Relaxed point defects in Pb3HgNb2O9 (Cm)

Each is one defect in a periodic cell, named by the atoms that it adds and removes. Nearby atoms may have rearranged, and its site needn't be the most stable one. Unless it was free, the lattice is the bulk crystal's, which may come from another functional.

One O vacancy (Hg4Nb8O35Pb12), relaxed in r2SCAN:
59
Lattice="-5.7916 0 -8.4261 2.8958 -9.1032 4.2131 -0.0942 -18.2065 16.855" pbc="T T T"
Pb -2.934 -9.103 -4.149
O -3.719 -7.428 -2.768
O -4.18 -4.741 -2.792
Nb -2.467 -5.964 -2.378
O -2.581 -12.343 -0.564
O -2.581 -5.863 -0.564
O -5.251 -9.103 -0.273
Pb -3 -9.103 -0.03
O -3.671 -10.755 1.414
O -3.671 -7.452 1.414
O -1.284 -4.362 1.421
O -0.96 -11.136 1.54
O -0.96 -7.071 1.54
Nb -2.489 -12.285 1.817
Hg -0.005 -9.103 1.79
Nb -2.489 -5.921 1.817
Nb 0.428 -3.139 1.835
O -2.522 -12.361 3.639
O 0.615 -9.103 3.919
Pb -2.428 -15.424 4.134
Pb 0.491 -11.882 4.14
Pb 0.491 -6.325 4.14
O -4.05 -16.266 5.625
O -1.326 -13.926 5.708
O -4.245 -13.492 5.685
O 2.072 -10.779 5.658
O -0.987 -11.229 5.831
Nb -5.449 -15.026 5.974
Nb -2.518 -12.347 6.04
Hg -2.775 -18.206 6.144
Hg -0.023 -9.103 6.073
O 0.374 -14.949 7.852
O -2.312 -18.206 8.182
Pb 0.467 -11.886 8.347
Pb -2.488 -20.755 8.45
Pb -0.099 -18.206 8.537
Pb -2.488 -15.658 8.45
O -0.813 -19.919 9.879
O -0.813 -16.494 9.879
O -1.35 -13.818 9.898
O 1.57 -13.384 9.921
O 1.909 -16.08 10.044
O -3.986 -20.197 10.061
Nb 0.378 -14.963 10.253
Hg -2.741 -18.206 11.324
O -2.609 -24.14 12.024
O 0.249 -21.507 12.067
O 0.249 -14.906 12.067
Pb -2.496 -21.208 12.588
Pb 0.067 -18.206 12.761
O -0.951 -19.869 13.959
O -0.951 -16.544 13.959
O -1.389 -22.554 14.144
O 1.742 -20.147 14.052
O -1.09 -25.319 14.274
Nb 0.343 -21.387 14.4
O 0.287 -21.376 16.237
Pb 0.4 -24.308 16.801
O 1.507 -22.962 18.357
